Relaxed point defects in NaMgSiTeSe2 (C2/m)

Each is one defect in a periodic cell, named by the atoms that it adds and removes. Nearby atoms may have rearranged, and its site needn't be the most stable one. Unless it was free, the lattice is the bulk crystal's, which may come from another functional.

Si in place of one Na atom (Mg8Na7Se16Si9Te8, charge -3), loosely relaxed in r2SCAN:
48
Lattice="-5.4668 -5.8176 7.4617 -5.4668 5.8176 7.4617 -8.2674 -5.8176 -7.9295" pbc="T T T"
Si -8.241 -5.768 -6.761
Si -10.176 -4.058 -3.193
Se -8.497 -2.602 -2.185
Se -11.36 -7.715 -2.062
Si -9.986 -5.825 -1.747
Se -11.841 -3.473 -1.577
Mg -13.646 -7.781 -0.441
Mg -6.989 -3.898 -0.394
Mg -10.262 -1.981 -0.275
Mg -3.47 -1.924 -0.203
Si -10.232 -5.744 0.578
Si -6.782 -0.033 0.613
Se -12.572 -9.679 1.194
Se -9.287 -7.728 1.316
Se -5.792 -2.004 1.282
Se -9.124 -3.905 1.365
Se -12.682 -1.857 1.359
Te -12.581 -5.772 1.476
Te -9.136 0.014 1.563
Te -2.382 -0.066 1.795
Na -14.723 -2.364 3.408
Na -11.681 -8.056 3.512
Na -11.3 -3.5 3.514
Na -7.815 -2.252 3.518
Na -7.893 2.432 3.493
Na -4.452 -3.429 3.686
Te -16.848 -5.702 5.065
Te -9.844 -5.664 5.397
Te -12.982 -0.38 5.408
Te -6.515 0.101 5.448
Se -13.423 -3.869 5.586
Se -9.823 -1.964 5.648
Se -9.996 1.963 5.614
Se -6.672 4.009 5.737
Si -12.384 -5.964 5.774
Se -6.517 -3.791 5.815
Si -8.9 0.032 6.176
Mg -15.77 -3.764 7.045
Mg -8.823 -3.773 7.398
Mg -12.361 -2.176 7.388
Mg -5.713 2.145 7.576
Si -8.841 -0.013 8.466
Se -11.179 -3.954 8.924
Se -7.686 -1.873 9.033
Se -7.867 1.982 9.042
Te -11.173 -0.056 9.329
Na -9.715 -2.349 11.232
Si -10.946 0.048 13.792

Si in place of one Na atom (Mg8Na7Se16Si9Te8, charge +2, atomic moments summing to 0.6 μB), loosely relaxed in r2SCAN:
48
Lattice="-5.4668 -5.8176 7.4617 -5.4668 5.8176 7.4617 -8.2674 -5.8176 -7.9295" pbc="T T T"
Si -8.216 -5.894 -6.678
Si -9.281 -4.1 -4.133
Te -8.055 -5.784 -2.577
Se -11.257 -3.892 -2.286
Se -11.496 -7.819 -1.99
Se -7.999 -1.874 -1.959
Si -10.384 -5.888 -1.576
Mg -10.268 -1.961 -0.387
Mg -3.612 -2.158 -0.326
Mg -6.849 -3.72 -0.24
Si -10.232 -5.781 0.707
Si -6.828 -0.004 0.944
Se -9.155 -3.851 1.218
Se -12.577 -2.008 1.19
Se -9.16 -7.715 1.273
Se -5.711 -1.925 1.44
Se -12.808 -9.72 1.509
Te -12.615 -5.771 1.469
Te -9.215 0.034 1.693
Te -2.277 0.054 2.246
Na -14.762 -2.656 3.329
Na -11.318 -7.998 3.435
Na -11.266 -3.482 3.424
Na -7.892 -2.349 3.566
Na -7.896 2.385 3.555
Na -4.531 -3.493 3.695
Te -16.911 -5.781 5.203
Te -9.957 -5.797 5.369
Te -6.583 0.024 5.424
Se -13.376 -3.799 5.617
Se -10.146 1.856 5.553
Se -10.079 -1.927 5.687
Se -6.63 -3.845 5.918
Se -6.633 3.925 5.851
Si -12.345 -5.791 6.111
Si -8.966 -0.002 6.181
Mg -15.642 -3.781 7.09
Mg -8.94 -3.719 7.371
Mg -12.18 -2.154 7.45
Mg -5.526 -1.949 7.522
Mg -5.61 2.034 7.48
Si -8.91 0.031 8.474
Se -11.115 -3.963 9.03
Se -7.876 2.02 8.966
Se -7.796 -1.869 9.088
Te -11.299 0.027 9.215
Na -9.938 -2.189 11.164
Si -11.028 0.039 13.89

Si in place of one Na atom (Mg8Na7Se16Si9Te8, charge -2, atomic moments summing to 0.4 μB), loosely relaxed in r2SCAN:
48
Lattice="-5.4668 -5.8176 7.4617 -5.4668 5.8176 7.4617 -8.2674 -5.8176 -7.9295" pbc="T T T"
Si -8.273 -5.776 -6.756
Si -10.074 -4.119 -3.209
Se -11.356 -7.806 -2.076
Se -8.097 -1.975 -1.983
Si -10.028 -5.892 -1.818
Se -11.847 -3.364 -1.846
Mg -13.672 -7.806 -0.478
Mg -6.924 -3.84 -0.382
Mg -10.335 -1.92 -0.366
Mg -3.448 -1.98 -0.138
Si -10.21 -5.775 0.503
Si -6.818 -0.026 0.9
Se -12.613 -9.685 1.196
Se -9.153 -3.873 1.21
Se -9.233 -7.725 1.288
Se -12.658 -1.864 1.305
Te -12.558 -5.784 1.404
Se -5.76 -1.986 1.403
Te -9.181 0.009 1.711
Te -2.418 -0.038 1.842
Na -11.516 -8.154 3.403
Na -14.737 -2.365 3.35
Na -11.308 -3.51 3.455
Na -7.866 -2.369 3.522
Na -7.889 2.416 3.538
Na -4.442 -3.448 3.686
Te -16.882 -5.669 5.097
Te -10.052 -5.843 5.313
Te -12.994 -0.311 5.351
Te -6.531 0.039 5.417
Se -13.481 -3.944 5.575
Se -9.982 1.928 5.643
Se -9.87 -2.033 5.691
Se -6.607 -3.848 5.82
Se -6.72 3.99 5.77
Si -12.42 -5.884 6.084
Si -8.902 -0.024 6.184
Mg -15.828 -3.77 7.102
Mg -12.327 -2.143 7.319
Mg -8.813 -3.781 7.436
Mg -5.606 2.083 7.533
Si -8.823 -0.045 8.47
Se -11.181 -3.92 8.951
Se -7.819 1.938 9.019
Se -7.678 -1.9 9.074
Te -11.18 -0.008 9.288
Na -9.782 -2.204 11.12
Si -10.991 0.028 13.804

Si in place of one Mg atom (Mg7Na8Se16Si9Te8, charge +2), relaxed in r2SCAN:
48
Lattice="-5.4668 -5.8176 7.4617 -5.4668 5.8176 7.4617 -8.2674 -5.8176 -7.9295" pbc="T T T"
Si -8.272 -5.79 -6.793
Na -9.305 -3.478 -4.091
Te -8.053 -5.884 -2.303
Se -11.46 -3.845 -2.006
Se -11.615 -7.751 -1.923
Se -7.98 -1.967 -1.9
Si -10.42 -5.799 -1.498
Mg -13.732 -3.669 -0.469
Mg -10.261 -2.001 -0.346
Mg -6.866 -3.823 -0.234
Mg -3.469 -2.004 -0.123
Si -10.272 -5.858 0.775
Si -6.827 -0.015 0.908
Se -12.7 -9.551 1.077
Se -12.555 -1.843 1.225
Se -9.181 -7.777 1.291
Se -9.226 -3.929 1.345
Te -12.729 -5.949 1.398
Se -5.751 -1.964 1.429
Te -9.197 -0.012 1.706
Te -2.359 0.009 1.927
Na -14.706 -2.376 3.283
Na -11.311 -8.168 3.451
Na -11.292 -3.395 3.475
Na -7.885 -2.352 3.548
Na -7.91 2.42 3.517
Na -4.43 -3.473 3.616
Te -16.841 -5.814 5.06
Te -9.999 -5.837 5.288
Se -13.455 -3.9 5.533
Te -6.469 -0.129 5.585
Se -9.972 1.887 5.646
Se -10.018 -1.959 5.705
Se -6.644 3.97 5.768
Se -6.495 -3.738 5.909
Si -12.371 -5.834 6.082
Si -8.924 -0.041 6.217
Mg -15.713 -3.86 7.102
Mg -12.333 -2.046 7.227
Mg -8.951 -3.859 7.348
Si -5.465 -1.966 7.459
Si -8.776 0.018 8.493
Se -11.209 -3.899 8.922
Se -7.587 -1.935 8.918
Se -7.734 1.972 8.999
Te -11.144 -0.06 9.295
Na -9.956 -2.377 11.176
Si -10.927 0.025 13.779

Si in place of one Mg atom (Mg7Na8Se16Si9Te8, charge -2), loosely relaxed in r2SCAN:
48
Lattice="-5.4668 -5.8176 7.4617 -5.4668 5.8176 7.4617 -8.2674 -5.8176 -7.9295" pbc="T T T"
Si -8.238 -5.825 -7.273
Na -9.304 -3.617 -4.203
Te -7.968 -5.824 -2.222
Se -11.399 -7.747 -2.108
Se -11.444 -3.935 -2.026
Se -7.927 -1.955 -1.91
Si -10.359 -5.844 -1.471
Mg -10.352 -2.008 -0.39
Mg -13.736 -3.9 -0.338
Mg -6.868 -3.782 -0.194
Mg -3.356 -2.078 -0.143
Si -10.289 -5.792 0.83
Si -6.798 -0.018 0.922
Se -12.676 -9.747 1.039
Se -12.642 -1.887 1.099
Se -9.23 -7.768 1.318
Se -9.142 -3.856 1.295
Se -5.705 -1.941 1.474
Te -9.171 0 1.711
Te -2.3 -0.015 1.693
Te -12.563 -5.645 1.813
Na -14.727 -2.232 3.262
Na -11.364 -8.203 3.384
Na -11.28 -3.316 3.435
Na -7.85 -2.259 3.629
Na -7.919 2.328 3.584
Na -4.498 -3.663 3.812
Te -16.675 -5.874 5.151
Te -9.951 -5.813 5.303
Te -6.613 0.023 5.534
Se -13.417 -3.869 5.579
Se -10.088 -1.907 5.73
Se -10.117 1.913 5.716
Se -6.604 -3.507 5.924
Se -6.621 3.448 5.867
Si -12.329 -5.819 6.087
Si -8.985 0.012 6.278
Mg -15.851 -3.826 7.03
Mg -8.867 -3.773 7.346
Mg -12.355 -2.037 7.279
Si -5.645 -1.917 7.426
Si -8.932 -0.003 8.571
Se -11.191 -3.898 8.936
Se -7.849 -1.925 9.116
Se -7.853 1.902 9.155
Te -11.33 -0.024 9.278
Na -9.997 -2.268 11.269
Si -11.131 -0.062 13.229

Si in place of one Mg atom (Mg7Na8Se16Si9Te8, charge +1, atomic moments summing to 0.6 μB), relaxed in r2SCAN:
48
Lattice="-5.4668 -5.8176 7.4617 -5.4668 5.8176 7.4617 -8.2674 -5.8176 -7.9295" pbc="T T T"
Si -8.253 -5.811 -6.789
Na -9.303 -3.473 -4.11
Te -7.998 -5.853 -2.298
Se -11.51 -7.75 -1.987
Se -11.443 -3.863 -2.017
Se -7.987 -1.947 -1.904
Si -10.371 -5.808 -1.511
Si -13.729 -7.806 -0.469
Mg -10.278 -2.011 -0.35
Mg -6.865 -3.814 -0.236
Mg -3.453 -2.009 -0.119
Si -10.263 -5.837 0.77
Si -6.829 -0.007 0.908
Se -12.658 -9.629 1.128
Se -12.574 -1.893 1.218
Se -9.181 -7.765 1.299
Se -9.187 -3.91 1.325
Se -5.745 -1.947 1.436
Te -12.681 -5.866 1.474
Te -9.205 -0.004 1.691
Te -2.35 0.005 1.929
Na -14.713 -2.374 3.294
Na -11.318 -8.164 3.444
Na -11.293 -3.433 3.456
Na -7.906 2.384 3.531
Na -4.428 -3.474 3.638
Na -7.878 -2.343 3.558
Te -16.849 -5.822 5.061
Te -9.992 -5.83 5.294
Se -13.457 -3.893 5.542
Te -6.519 -0.049 5.515
Se -10.022 -1.948 5.694
Se -10.01 1.908 5.667
Se -6.626 3.923 5.775
Se -6.538 -3.813 5.866
Si -12.367 -5.825 6.082
Si -8.936 -0.021 6.219
Mg -15.74 -3.83 7.094
Mg -12.334 -2.028 7.227
Mg -8.925 -3.827 7.358
Mg -5.465 2.079 7.46
Si -8.825 0.01 8.5
Se -11.208 -3.892 8.912
Se -7.691 -1.932 8.983
Se -7.754 1.954 9.007
Te -11.2 -0.025 9.284
Na -9.948 -2.366 11.165
Si -10.944 0.005 13.781

Si in place of one Mg atom (Mg7Na8Se16Si9Te8, charge -1, atomic moments summing to 0.5 μB), loosely relaxed in r2SCAN:
48
Lattice="-5.4668 -5.8176 7.4617 -5.4668 5.8176 7.4617 -8.2674 -5.8176 -7.9295" pbc="T T T"
Si -8.24 -5.83 -7.046
Na -9.302 -3.566 -4.17
Te -7.966 -5.824 -2.236
Se -11.402 -7.756 -2.087
Se -11.443 -3.915 -2.023
Se -7.967 -1.945 -1.912
Si -10.356 -5.836 -1.478
Mg -13.746 -3.867 -0.403
Mg -10.327 -2.014 -0.381
Mg -6.882 -3.792 -0.203
Mg -3.405 -2.058 -0.132
Si -10.289 -5.8 0.817
Si -6.825 -0.009 0.909
Se -12.658 -9.727 1.086
Se -12.624 -1.914 1.139
Se -9.218 -7.762 1.32
Se -9.155 -3.867 1.306
Se -5.73 -1.933 1.456
Te -12.602 -5.697 1.714
Te -9.203 0.004 1.681
Te -2.321 -0.01 1.784
Na -14.722 -2.285 3.283
Na -11.363 -8.172 3.404
Na -11.301 -3.386 3.44
Na -7.86 -2.272 3.602
Na -7.925 2.342 3.569
Na -4.464 -3.57 3.736
Te -16.749 -5.852 5.089
Te -9.973 -5.82 5.31
Te -6.611 0.029 5.482
Se -13.442 -3.877 5.567
Se -10.074 -1.917 5.714
Se -10.102 1.917 5.713
Se -6.62 3.642 5.822
Se -6.593 -3.674 5.873
Si -12.354 -5.819 6.079
Si -8.98 0.006 6.263
Mg -15.81 -3.814 7.052
Mg -12.359 -2.026 7.266
Mg -8.904 -3.784 7.352
Si -5.586 -1.987 7.409
Si -8.907 -0.007 8.553
Se -11.212 -3.894 8.921
Se -7.833 -1.943 9.082
Se -7.812 1.913 9.092
Te -11.29 -0.014 9.316
Na -9.973 -2.328 11.215
Si -11.024 -0.04 13.486

Si in place of one Te atom (Mg8Na8Se16Si9Te7, charge +2), relaxed in r2SCAN:
48
Lattice="-5.4668 -5.8176 7.4617 -5.4668 5.8176 7.4617 -8.2674 -5.8176 -7.9295" pbc="T T T"
Si -8.194 -5.788 -6.774
Na -9.332 -3.472 -4.161
Te -7.999 -5.67 -2.286
Se -11.477 -7.735 -2.08
Se -11.582 -3.996 -2.107
Si -10.37 -5.832 -1.504
Se -8.156 -1.8 -1.319
Mg -10.689 -2.239 -0.454
Mg -13.695 -7.87 -0.449
Mg -6.806 -3.895 -0.09
Mg -3.323 -2.04 -0.079
Si -8.663 -0.169 0.526
Si -10.29 -5.854 0.795
Se -12.492 -9.722 1.21
Se -12.644 -1.944 1.24
Se -9.15 -7.796 1.288
Se -9.219 -3.882 1.318
Si -6.567 -0.101 1.371
Te -12.653 -5.852 1.579
Se -5.481 -2.02 1.558
Te -2.303 0.055 1.899
Na -14.829 -2.203 3.246
Na -11.283 -8.11 3.445
Na -11.348 -3.476 3.413
Na -7.859 -2.535 3.592
Na -7.878 2.529 3.629
Na -4.388 -3.628 3.734
Te -16.856 -5.873 5.088
Te -6.669 -0.007 5.238
Se -13.489 -3.648 5.423
Te -10.193 -5.793 5.546
Se -10.071 -1.934 5.654
Se -10.078 1.976 5.702
Se -6.577 -3.888 5.794
Se -6.595 3.894 5.805
Si -8.978 0.01 6.137
Si -12.556 -5.51 6.253
Mg -15.831 -3.738 6.952
Mg -12.345 -1.889 7.171
Mg -8.846 -3.751 7.349
Mg -5.523 1.967 7.449
Si -8.829 -0.01 8.427
Se -11.22 -3.855 9.023
Se -7.737 -1.928 8.978
Se -7.725 1.888 9.012
Te -11.208 -0.055 9.243
Na -9.878 -2.309 11.127
Si -10.966 0.002 13.8

Si in place of one Te atom (Mg8Na8Se16Si9Te7, charge +4), loosely relaxed in r2SCAN:
48
Lattice="-5.4668 -5.8176 7.4617 -5.4668 5.8176 7.4617 -8.2674 -5.8176 -7.9295" pbc="T T T"
Si -8.324 -5.824 -6.562
Na -9.413 -3.474 -4.073
Te -8.004 -5.83 -2.29
Se -11.582 -7.691 -2.075
Se -11.578 -3.964 -2.078
Se -7.897 -1.769 -1.946
Si -10.377 -5.828 -1.523
Mg -6.845 -3.941 -0.218
Mg -10.817 -2.419 -0.21
Mg -3.328 -2.095 -0.04
Si -6.56 -0.004 0.67
Si -10.281 -5.826 0.774
Se -9.153 -3.845 1.248
Se -9.161 -7.811 1.253
Se -12.769 -9.67 1.42
Se -12.77 -1.978 1.418
Se -5.873 -1.953 1.433
Te -12.6 -5.822 1.65
Te -2.476 -0.01 1.962
Na -11.197 -8.244 3.386
Na -11.189 -3.4 3.37
Na -14.879 -2.381 3.396
Na -4.472 -3.426 3.617
Na -7.856 -2.483 3.684
Na -7.855 2.481 3.671
Te -9.544 -5.833 5.191
Te -6.667 -0.003 5.408
Te -16.651 -5.828 5.523
Se -13.341 -4.036 5.516
Se -10.065 -1.975 5.721
Se -10.069 1.961 5.723
Si -11.867 -5.82 5.782
Se -6.425 -3.902 5.845
Se -6.423 3.891 5.843
Si -9.004 -0.007 6.233
Si -14.181 -5.808 6.903
Mg -12.312 -1.901 7.245
Mg -16.289 -3.418 7.255
Mg -8.783 -3.734 7.423
Mg -5.583 -1.905 7.528
Mg -5.582 1.9 7.528
Si -8.921 -0.008 8.525
Se -11.321 -3.878 8.892
Se -7.786 -1.899 9.092
Se -7.794 1.892 9.085
Te -11.273 -0.008 9.355
Na -9.928 -2.401 11.091
Si -10.962 -0.005 14.026

Si in place of one Te atom (Mg8Na8Se16Si9Te7, charge -2), relaxed in r2SCAN:
48
Lattice="-5.4668 -5.8176 7.4617 -5.4668 5.8176 7.4617 -8.2674 -5.8176 -7.9295" pbc="T T T"
Si -8.237 -5.815 -6.822
Na -9.289 -3.467 -4.135
Te -7.963 -5.821 -2.263
Se -11.39 -7.787 -1.975
Se -11.392 -3.855 -1.985
Se -7.968 -1.941 -1.968
Si -10.345 -5.818 -1.484
Mg -13.711 -7.863 -0.485
Mg -13.708 -3.771 -0.489
Mg -6.859 -3.749 -0.217
Mg -3.482 -1.988 -0.119
Mg -10.085 -1.777 -0.125
Si -10.231 -5.814 0.8
Si -7.144 0.005 0.953
Se -12.637 -9.7 1.188
Se -12.636 -1.931 1.184
Se -9.13 -7.721 1.359
Se -9.134 -3.903 1.354
Se -5.742 -1.9 1.369
Te -12.611 -5.811 1.572
Si -9.259 0.004 1.699
Te -2.34 0.006 1.909
Na -14.75 -2.35 3.335
Na -11.273 -8.21 3.421
Na -11.27 -3.408 3.416
Na -7.95 -2.068 3.411
Na -7.96 2.068 3.412
Na -4.509 -3.393 3.633
Te -16.931 -5.819 4.965
Te -10.007 -5.819 5.304
Se -13.43 -3.874 5.492
Te -6.527 -0.005 5.473
Se -10.019 -1.921 5.681
Se -10.015 1.929 5.68
Se -6.645 -3.88 5.769
Se -6.65 3.884 5.77
Si -12.376 -5.816 6.13
Si -8.926 0.003 6.209
Mg -12.326 -2.064 7.246
Mg -15.552 -4.026 7.335
Mg -8.951 -3.825 7.339
Si -8.846 0.004 8.496
Se -11.206 -3.91 8.836
Se -7.753 -1.932 9.005
Se -7.745 1.936 9.008
Te -11.216 0.009 9.257
Na -9.977 -2.407 11.102
Si -10.998 0.001 13.733

Si in place of one Te atom (Mg8Na8Se16Si9Te7, charge +1, atomic moments summing to 0.4 μB), loosely relaxed in r2SCAN:
48
Lattice="-5.4668 -5.8176 7.4617 -5.4668 5.8176 7.4617 -8.2674 -5.8176 -7.9295" pbc="T T T"
Si -8.255 -5.8 -6.764
Na -9.325 -3.459 -4.101
Te -7.993 -5.706 -2.233
Se -11.439 -7.772 -2.015
Se -11.546 -3.976 -2.027
Si -10.359 -5.843 -1.451
Se -8.116 -1.669 -1.448
Mg -13.714 -7.848 -0.418
Mg -10.731 -2.208 -0.307
Mg -6.849 -3.798 -0.116
Mg -3.388 -2.004 -0.108
Si -8.944 -0.351 0.532
Si -10.278 -5.877 0.843
Si -6.65 0.028 0.873
Se -12.535 -9.746 1.219
Se -9.152 -7.836 1.301
Se -9.226 -3.884 1.326
Se -12.765 -1.976 1.283
Se -5.615 -1.911 1.458
Te -12.646 -5.859 1.629
Te -2.359 0.061 1.913
Na -11.262 -8.193 3.41
Na -11.311 -3.419 3.409
Na -14.81 -2.3 3.364
Na -7.825 -2.43 3.554
Na -7.845 2.504 3.631
Na -4.441 -3.503 3.694
Te -16.911 -5.874 5.046
Te -9.859 -5.819 5.142
Te -6.632 0.008 5.385
Se -13.343 -3.781 5.515
Se -10.046 -1.917 5.674
Se -10.07 1.962 5.695
Se -6.581 -3.855 5.823
Se -6.59 3.883 5.827
Si -12.125 -5.63 6.062
Si -8.976 0.016 6.21
Mg -15.796 -3.848 6.991
Mg -12.303 -1.963 7.237
Mg -8.871 -3.749 7.376
Mg -5.566 1.95 7.474
Si -8.876 0.012 8.499
Se -11.22 -3.818 8.984
Se -7.764 -1.906 9.035
Se -7.777 1.926 9.041
Te -11.251 0.01 9.294
Na -9.909 -2.342 11.147
Si -10.989 0.012 13.802

Si in place of one Te atom (Mg8Na8Se16Si9Te7, charge +3, atomic moments summing to 0.5 μB), loosely relaxed in r2SCAN:
48
Lattice="-5.4668 -5.8176 7.4617 -5.4668 5.8176 7.4617 -8.2674 -5.8176 -7.9295" pbc="T T T"
Si -8.31 -5.828 -6.69
Na -9.377 -3.485 -4.078
Te -8.008 -5.828 -2.267
Se -11.557 -7.701 -2.064
Se -11.56 -3.959 -2.07
Se -7.948 -1.751 -1.751
Si -10.382 -5.829 -1.498
Mg -10.752 -2.251 -0.329
Mg -6.848 -3.898 -0.175
Si -8.676 0.007 -0.195
Mg -3.33 -2.101 -0.044
Si -10.293 -5.827 0.795
Si -6.465 0 0.753
Se -9.191 -7.833 1.249
Se -9.189 -3.823 1.242
Se -12.724 -9.699 1.332
Se -12.725 -1.96 1.331
Se -5.747 -1.971 1.482
Te -12.625 -5.827 1.648
Te -2.434 -0.004 1.919
Na -11.247 -8.232 3.385
Na -11.247 -3.426 3.378
Na -14.844 -2.355 3.389
Na -7.856 -2.499 3.642
Na -7.853 2.493 3.641
Na -4.45 -3.504 3.68
Te -9.636 -5.828 5.033
Te -16.841 -5.831 5.231
Te -6.679 -0.006 5.395
Se -13.402 -4.058 5.708
Se -10.085 -1.968 5.718
Se -10.085 1.959 5.725
Se -6.53 -3.874 5.839
Se -6.533 3.861 5.84
Si -11.867 -5.819 5.891
Si -9.014 -0.007 6.234
Mg -16.214 -3.595 7.139
Mg -12.31 -1.929 7.291
Mg -8.793 -3.723 7.415
Mg -5.552 -1.942 7.514
Mg -5.557 1.924 7.509
Si -8.905 -0.007 8.526
Se -11.198 -3.852 8.942
Se -7.77 -1.898 9.088
Se -7.773 1.888 9.082
Te -11.271 -0.003 9.35
Na -9.911 -2.313 11.153
Si -10.991 -0.007 13.881

Si in place of one Se atom (Mg8Na8Se15Si9Te8, charge +2), loosely relaxed in r2SCAN:
48
Lattice="-5.4668 -5.8176 7.4617 -5.4668 5.8176 7.4617 -8.2674 -5.8176 -7.9295" pbc="T T T"
Si -8.471 -5.76 -6.407
Na -9.489 -3.328 -4.139
Te -8.013 -5.779 -2.432
Se -11.487 -7.77 -2.082
Se -11.521 -3.808 -2.036
Se -7.971 -1.905 -1.975
Si -10.451 -5.783 -1.682
Mg -6.808 -3.71 -0.285
Mg -10.217 -1.967 -0.348
Mg -3.455 -2 -0.096
Si -10.216 -5.806 0.608
Si -6.788 0.017 0.867
Se -9.147 -7.733 1.184
Se -9.148 -3.89 1.204
Te -12.622 -5.896 1.385
Se -5.771 -1.937 1.434
Se -12.549 -1.812 1.539
Te -9.167 0.093 1.644
Te -2.587 -0.033 2.051
Si -12.219 0.369 2.652
Na -14.834 -2.535 3.321
Na -11.25 -8.087 3.386
Na -11.207 -3.662 3.397
Na -7.909 -2.388 3.52
Na -7.887 2.533 3.546
Na -4.501 -3.549 3.64
Te -6.634 0.075 5.212
Te -9.918 -5.844 5.289
Te -16.873 -5.755 5.352
Se -13.299 -3.846 5.458
Se -10.051 -1.911 5.592
Se -10.035 1.979 5.632
Se -6.569 -3.859 5.927
Si -12.298 -5.822 6.039
Se -6.53 3.994 5.976
Si -8.976 0.027 6.115
Mg -15.473 -3.739 6.913
Mg -12.196 -2.078 7.248
Mg -5.613 -1.717 7.186
Mg -8.929 -3.795 7.321
Mg -5.59 1.866 7.302
Si -8.86 0.008 8.404
Se -11.166 -3.884 8.908
Se -7.754 -1.914 8.935
Se -7.755 1.916 8.965
Te -11.244 0.017 9.166
Na -9.975 -2.165 11.154
Si -10.951 0.096 14.128

Si in place of one Se atom (Mg8Na8Se15Si9Te8, charge +4), loosely relaxed in r2SCAN:
48
Lattice="-5.4668 -5.8176 7.4617 -5.4668 5.8176 7.4617 -8.2674 -5.8176 -7.9295" pbc="T T T"
Si -8.395 -5.945 -6.452
Na -9.313 -3.262 -4.18
Te -7.999 -5.774 -2.408
Se -11.569 -7.676 -2.184
Se -11.58 -3.892 -2.217
Se -7.921 -1.92 -1.995
Si -10.377 -5.775 -1.699
Mg -10.12 -2.456 -0.693
Mg -6.851 -3.817 -0.276
Mg -3.583 -2.064 -0.128
Si -10.309 -5.786 0.612
Si -6.937 0.035 0.967
Si -11.488 -0.035 1.052
Se -9.167 -7.669 1.24
Se -9.216 -3.876 1.242
Se -12.617 -2.142 1.315
Te -12.683 -5.946 1.41
Se -5.904 -1.918 1.463
Te -2.412 0.106 2.215
Te -9.255 0.104 2.289
Na -14.824 -2.432 3.343
Na -11.214 -7.968 3.438
Na -11.219 -3.628 3.472
Na -4.528 -3.353 3.543
Na -7.902 -2.599 3.646
Na -7.89 2.78 3.631
Te -6.69 0.091 5.21
Te -9.992 -5.793 5.519
Se -13.327 -3.808 5.457
Se -10.113 1.97 5.626
Se -10.067 -1.907 5.665
Te -16.724 -5.714 5.935
Se -6.504 3.977 5.873
Se -6.519 -3.848 5.953
Si -12.434 -5.784 6.136
Si -9.008 0.048 6.143
Si -5.599 -5.762 6.64
Mg -15.468 -3.243 6.743
Mg -12.251 -1.929 7.229
Mg -5.644 -1.668 7.213
Mg -5.557 1.901 7.314
Mg -9 -3.712 7.397
Si -8.876 0.072 8.431
Se -11.328 -3.858 8.962
Se -7.777 -1.862 8.962
Se -7.771 2.008 8.95
Te -11.229 0.064 9.269
Na -9.971 -2.292 11.012

Si in place of one Se atom (Mg8Na8Se15Si9Te8, charge -2), relaxed in r2SCAN:
48
Lattice="-5.4668 -5.8176 7.4617 -5.4668 5.8176 7.4617 -8.2674 -5.8176 -7.9295" pbc="T T T"
Si -8.096 -5.693 -6.734
Na -9.192 -3.535 -4.21
Te -7.935 -5.826 -2.242
Se -11.409 -7.714 -2.092
Se -11.387 -3.879 -2.062
Se -8.04 -1.913 -1.861
Si -10.322 -5.815 -1.503
Mg -13.634 -8.119 -0.324
Mg -10.361 -1.966 -0.338
Mg -6.866 -3.788 -0.233
Mg -3.377 -2.023 -0.092
Si -10.239 -5.787 0.792
Si -6.849 -0.02 0.972
Se -12.656 -2.014 1.108
Se -9.111 -7.679 1.335
Se -9.144 -3.839 1.298
Si -12.456 -9.701 1.382
Se -5.71 -1.954 1.442
Te -12.586 -5.756 1.589
Te -9.238 0.066 1.716
Te -2.333 -0.065 1.819
Na -14.735 -2.291 3.277
Na -11.355 -3.431 3.402
Na -11.343 -8.11 3.474
Na -7.887 -2.313 3.547
Na -7.905 2.335 3.554
Na -4.452 -3.511 3.681
Te -16.904 -5.866 4.995
Te -10.055 -5.812 5.326
Te -6.575 -0.034 5.433
Se -13.521 -3.881 5.598
Se -6.63 -3.936 5.74
Se -10.031 -1.955 5.694
Se -10.019 1.936 5.708
Se -6.619 3.849 5.769
Si -12.417 -5.804 6.142
Si -8.939 -0.014 6.216
Mg -15.918 -3.777 7.159
Mg -12.358 -2.018 7.234
Mg -8.859 -3.851 7.377
Mg -5.459 1.98 7.419
Si -8.857 -0.039 8.503
Se -11.207 -3.885 8.907
Se -7.765 -1.964 9.032
Se -7.752 1.878 9.031
Te -11.242 0 9.244
Na -9.915 -2.366 11.132
Si -10.981 -0.029 13.833

Si in place of one Se atom (Mg8Na8Se15Si9Te8, charge +3, atomic moments summing to 0.5 μB), loosely relaxed in r2SCAN:
48
Lattice="-5.4668 -5.8176 7.4617 -5.4668 5.8176 7.4617 -8.2674 -5.8176 -7.9295" pbc="T T T"
Si -8.417 -5.832 -6.467
Na -9.433 -3.206 -4.134
Te -7.957 -5.795 -2.402
Se -11.488 -7.765 -2.105
Se -11.511 -3.829 -2.097
Se -7.941 -1.913 -1.942
Si -10.433 -5.79 -1.716
Mg -10.227 -2.028 -0.423
Mg -6.782 -3.688 -0.226
Mg -3.482 -2.03 -0.149
Si -10.207 -5.801 0.585
Si -6.8 0.047 0.958
Se -9.148 -7.723 1.18
Se -9.168 -3.878 1.201
Te -12.622 -5.897 1.35
Se -12.583 -1.931 1.537
Se -5.752 -1.896 1.497
Te -9.296 0.085 1.57
Te -2.472 0.027 2.152
Si -12.192 0.166 2.66
Na -14.869 -2.609 3.335
Na -11.22 -7.959 3.405
Na -11.191 -3.735 3.426
Na -7.905 -2.441 3.539
Na -7.878 2.596 3.556
Na -4.521 -3.578 3.66
Te -6.663 0.073 5.183
Te -16.849 -5.764 5.309
Te -9.93 -5.819 5.418
Se -13.299 -3.845 5.478
Se -10.059 -1.917 5.587
Se -10.074 1.974 5.586
Se -6.567 -3.861 5.949
Se -6.523 3.991 5.968
Si -12.34 -5.811 6.115
Si -8.996 0.031 6.094
Mg -15.502 -3.697 6.884
Mg -5.62 -1.707 7.172
Mg -8.937 -3.755 7.345
Mg -12.197 -2.066 7.262
Mg -5.594 1.839 7.257
Si -8.875 0.035 8.384
Se -7.767 -1.881 8.928
Se -7.769 1.953 8.922
Se -11.179 -3.859 8.966
Te -11.256 0.042 9.152
Na -9.969 -2.123 11.141
Si -10.921 0.091 14.07
